Relaxed structures: YTeH

A uniaxial stress strained YTeH along [0001]. Positive strain is tensile. Indices refer to the conventional cell of the ordered crystal (P-6m2). The atoms and the rest of the lattice relaxed, so that the only stress is the imposed one.

YTeH (P-6m2), relaxed in PBEsol (Quantum ESPRESSO):
{"group": "P-6m2", "cell": {"a": 3.951, "c": 4.154}, "sites": [["H", "1a", 0, 0, 0], ["Te", "1d", "1/3", "2/3", 0.5], ["Y", "1e", "2/3", "1/3", 0]]}

YTeH (P-6m2), relaxed in MS-PBEl (VASP):
{"group": "P-6m2", "cell": {"a": 4.013, "c": 4.227}, "sites": [["H", "1a", 0, 0, 0], ["Te", "1d", "1/3", "2/3", 0.5], ["Y", "1e", "2/3", "1/3", 0]]}

YTeH (P-6m2), relaxed in r2SCAN+rVV10 (VASP):
{"group": "P-6m2", "cell": {"a": 3.994, "c": 4.217}, "sites": [["H", "1a", 0, 0, 0], ["Te", "1d", "1/3", "2/3", 0.5], ["Y", "1e", "2/3", "1/3", 0]]}

YTeH (P-6m2), -1.2% uniaxial strain along [0001], relaxed in r2SCAN (VASP):
{"group": "P-6m2", "cell": {"a": 4.018, "c": 4.18}, "sites": [["H", "1a", 0, 0, 0], ["Te", "1d", "1/3", "2/3", 0.5], ["Y", "1e", "2/3", "1/3", 0]]}

YTeH (P-6m2), -1.2% uniaxial strain along [0001], relaxed in PBEsol (Quantum ESPRESSO):
{"group": "P-6m2", "cell": {"a": 3.962, "c": 4.104}, "sites": [["H", "1a", 0, 0, 0], ["Te", "1d", "1/3", "2/3", 0.5], ["Y", "1e", "2/3", "1/3", 0]]}

YTeH (P-6m2), -1.2% uniaxial strain along [0001], relaxed in MS-PBEl (VASP):
{"group": "P-6m2", "cell": {"a": 4.023, "c": 4.176}, "sites": [["H", "1a", 0, 0, 0], ["Te", "1d", "1/3", "2/3", 0.5], ["Y", "1e", "2/3", "1/3", 0]]}

YTeH (P-6m2), -1.2% uniaxial strain along [0001], relaxed in r2SCAN+rVV10 (VASP):
{"group": "P-6m2", "cell": {"a": 4.004, "c": 4.167}, "sites": [["H", "1a", 0, 0, 0], ["Te", "1d", "1/3", "2/3", 0.5], ["Y", "1e", "2/3", "1/3", 0]]}

YTeH (P-6m2), -2.4% uniaxial strain along [0001], relaxed in r2SCAN (VASP):
{"group": "P-6m2", "cell": {"a": 4.029, "c": 4.129}, "sites": [["H", "1a", 0, 0, 0], ["Te", "1d", "1/3", "2/3", 0.5], ["Y", "1e", "2/3", "1/3", 0]]}

YTeH (P-6m2), -2.4% uniaxial strain along [0001], relaxed in PBEsol (Quantum ESPRESSO):
{"group": "P-6m2", "cell": {"a": 3.974, "c": 4.054}, "sites": [["H", "1a", 0, 0, 0], ["Te", "1d", "1/3", "2/3", 0.5], ["Y", "1e", "2/3", "1/3", 0]]}

YTeH (P-6m2), -2.4% uniaxial strain along [0001], relaxed in MS-PBEl (VASP):
{"group": "P-6m2", "cell": {"a": 4.035, "c": 4.126}, "sites": [["H", "1a", 0, 0, 0], ["Te", "1d", "1/3", "2/3", 0.5], ["Y", "1e", "2/3", "1/3", 0]]}

YTeH (P-6m2), -2.4% uniaxial strain along [0001], relaxed in r2SCAN+rVV10 (VASP):
{"group": "P-6m2", "cell": {"a": 4.015, "c": 4.116}, "sites": [["H", "1a", 0, 0, 0], ["Te", "1d", "1/3", "2/3", 0.5], ["Y", "1e", "2/3", "1/3", 0]]}

YTeH (P-6m2), -3.6% uniaxial strain along [0001], relaxed in r2SCAN (VASP):
{"group": "P-6m2", "cell": {"a": 4.041, "c": 4.078}, "sites": [["H", "1a", 0, 0, 0], ["Te", "1d", "1/3", "2/3", 0.5], ["Y", "1e", "2/3", "1/3", 0]]}

YTeH (P-6m2), -3.6% uniaxial strain along [0001], relaxed in PBEsol (Quantum ESPRESSO):
{"group": "P-6m2", "cell": {"a": 3.987, "c": 4.004}, "sites": [["H", "1a", 0, 0, 0], ["Te", "1d", "1/3", "2/3", 0.5], ["Y", "1e", "2/3", "1/3", 0]]}

YTeH (P-6m2), -3.6% uniaxial strain along [0001], relaxed in MS-PBEl (VASP):
{"group": "P-6m2", "cell": {"a": 4.046, "c": 4.075}, "sites": [["H", "1a", 0, 0, 0], ["Te", "1d", "1/3", "2/3", 0.5], ["Y", "1e", "2/3", "1/3", 0]]}

YTeH (P-6m2), -3.6% uniaxial strain along [0001], relaxed in r2SCAN+rVV10 (VASP):
{"group": "P-6m2", "cell": {"a": 4.027, "c": 4.066}, "sites": [["H", "1a", 0, 0, 0], ["Te", "1d", "1/3", "2/3", 0.5], ["Y", "1e", "2/3", "1/3", 0]]}

YTeH (P-6m2), -3.6% uniaxial strain along [0001], other dimensions held, relaxed in r2SCAN (VASP):
{"group": "P-6m2", "cell": {"a": 4.007, "c": 4.078}, "sites": [["H", "1a", 0, 0, 0], ["Te", "1d", "1/3", "2/3", 0.5], ["Y", "1e", "2/3", "1/3", 0]]}

YTeH (P-6m2), -3.6% uniaxial strain along [0001], other dimensions held, relaxed in PBEsol (Quantum ESPRESSO):
{"group": "P-6m2", "cell": {"a": 3.951, "c": 4.004}, "sites": [["H", "1a", 0, 0, 0], ["Te", "1d", "1/3", "2/3", 0.5], ["Y", "1e", "2/3", "1/3", 0]]}

YTeH (P-6m2), -3.6% uniaxial strain along [0001], other dimensions held, relaxed in MS-PBEl (VASP):
{"group": "P-6m2", "cell": {"a": 4.013, "c": 4.075}, "sites": [["H", "1a", 0, 0, 0], ["Te", "1d", "1/3", "2/3", 0.5], ["Y", "1e", "2/3", "1/3", 0]]}

YTeH (P-6m2), -3.6% uniaxial strain along [0001], other dimensions held, relaxed in r2SCAN+rVV10 (VASP):
{"group": "P-6m2", "cell": {"a": 3.994, "c": 4.066}, "sites": [["H", "1a", 0, 0, 0], ["Te", "1d", "1/3", "2/3", 0.5], ["Y", "1e", "2/3", "1/3", 0]]}
